Relaxed surfaces of Cd2Se2O7 (Cm)

Miller indices refer to the conventional cell with roughly a = 9.0 Å, b = 5.6 Å, c = 6.8 Å, beta = 91.0°. A slab's termination, or an adsorbate's site, needn't be the most stable one. Unless it was free, the lattice is the bulk crystal's, which may come from another functional.

A (201) slab (6 Cd, 21 O and 6 Se atoms), relaxed in r2SCAN with the first 13 atoms held:
33
Lattice="5.569 0 0 2.7845 8.1614 0 0 0 25.7724" pbc="T T F"
O 2.784 5.406 10.882
Cd 2.784 1.465 11.04
O 5.569 7.363 11.459
O 1.35 2.725 12.396
O 4.219 2.725 12.396
Cd 2.784 4.46 13.015
Se 5.569 7.135 13.131
O 5.569 0.553 13.209
Se 5.569 2.186 13.237
O 4.26 6.112 13.447
O 6.878 6.112 13.447
O 5.569 2.816 14.732
Cd 2.784 7.036 14.89
O 5.569 1.8 7.547
Cd 5.569 3.907 7.499
O 4.148 5.321 8.494
O 6.99 5.321 8.494
Se 5.569 1.467 9.237
O 2.784 3.144 9.326
O 1.349 0.474 9.435
O 4.22 0.474 9.435
Se 2.784 4.784 9.382
Cd 5.569 6.89 9.371
O 2.784 4.724 15.325
O 1.423 0.302 15.983
O 4.146 0.302 15.983
O 5.569 6.266 16.588
Cd 5.569 1.866 16.809
Se 5.569 7.865 16.835
Se 2.784 4.299 16.996
O 1.453 3.368 17.313
O 4.116 3.368 17.313
O 2.784 0.324 18.313

A (20-1) slab (12 Cd, 42 O and 12 Se atoms), relaxed in r2SCAN with the first 26 atoms held:
66
Lattice="8.7146 0 0 3.5588 10.5541 0 0 0 25.7958" pbc="T T F"
O 1.124 2.56 10.904
O 2.903 7.837 10.904
Cd 4.806 1.318 10.995
Cd 6.585 6.595 10.995
O 6.94 0.598 11.532
O 8.72 5.875 11.532
Se 8.34 0.126 12.348
Se 10.119 5.404 12.348
O 3.207 0.344 12.39
O 4.123 3.062 12.39
O 4.986 5.621 12.39
O 5.903 8.339 12.39
Cd 2.036 2.252 13.076
O 6.65 3.635 13.148
Cd 3.815 7.529 13.076
O 8.43 8.912 13.148
Se 5.114 4.153 13.197
Se 6.893 9.43 13.197
O 8.687 1.39 13.417
O 9.63 4.187 13.417
O 10.466 6.667 13.417
O 11.41 9.464 13.417
O 4.529 4.35 14.709
O 6.309 9.627 14.709
Cd 8.211 3.108 14.801
Cd 9.991 8.385 14.801
O 7.183 9.342 7.497
Se 8.622 8.905 8.272
O 2.539 6.72 8.504
Cd 5.491 9.942 8.534
O 0.655 1.305 8.559
O 1.634 3.821 8.575
O 3.311 9.306 8.671
Se 5.839 4.036 8.84
Cd 7.348 0.683 9.305
O 3.08 1.535 9.339
Cd 9.277 5.687 9.317
O 5.105 7.617 9.337
O 8.168 7.664 9.34
O 8.907 10.218 9.327
Se 1.664 2.398 9.377
Se 3.446 7.764 9.374
O 7.142 5.01 9.465
O 6.149 2.482 9.596
O 4.581 4.592 9.714
O 1.748 1.901 15.355
O 3.474 7.888 15.35
O 8.171 7.255 15.549
O 7.577 1.124 15.732
Se 3.281 1.796 16.2
O 7.223 4.714 16.175
Se 4.786 7.202 16.229
Cd 4.365 10.499 16.337
O 9.281 9.928 16.462
Se 8.239 6.003 16.693
O 9.716 5.407 16.834
Cd 5.121 4.186 16.997
Cd 7.299 8.97 17.035
Se 6.687 0.63 17.064
O 2.834 0.492 17.223
O 3.254 3.113 17.215
O 5.126 8.595 17.187
O 4.184 6.126 17.343
O 5.776 1.866 17.609
O 7.507 6.747 17.968
O 7.809 0.006 18.062

A (112) slab (8 Cd, 28 O and 8 Se atoms), relaxed in r2SCAN with the first 19 atoms held:
44
Lattice="5.4114 0 0 -0.2466 11.7436 0 0 0 24.4287" pbc="T T F"
O 4.041 6.556 10.102
O 1.317 6.667 10.093
O 5.076 1.206 10.396
O 0.589 3.741 10.497
Cd 2.559 4.94 10.847
Cd -0.205 10.728 11.034
Se 5.238 2.584 11.342
O -0.03 8.501 11.387
O 3.687 3.097 11.731
O 0.588 2.167 12.726
Se 2.474 11.522 12.697
O 3.862 10.568 12.847
O 1.176 10.457 12.855
O 2.211 5.107 13.15
O 3.134 7.642 13.25
Cd 5.105 8.842 13.601
Cd 2.587 2.885 13.788
O 2.762 0.658 14.141
Se 2.373 6.485 14.096
O 3.315 2.822 6.608
O 2.333 5.344 7.122
O 0.792 3.203 7.513
Se 2.338 3.742 7.549
O 2.439 9.116 7.636
O 3.254 11.67 7.822
Cd 4.621 1.822 8.201
Cd 2.676 7.101 8.371
Se 2.509 10.454 8.634
O 3.056 3.601 9.056
O 0.979 10.902 9.054
Se -0.071 7.644 9.957
O 3.328 9.995 9.983
O 0.809 7.006 14.371
Se 0.028 3.774 15.403
O 3.992 2.961 15.495
O 3.016 6.046 15.526
O 1.218 2.564 15.676
O 4.578 8.756 15.88
Cd 1.61 0.369 15.969
Cd 5.043 6.707 16.329
O 4.778 11.393 16.293
O 2.448 10.293 16.664
O 0.091 4.724 16.847
Se 4.079 10.047 16.993
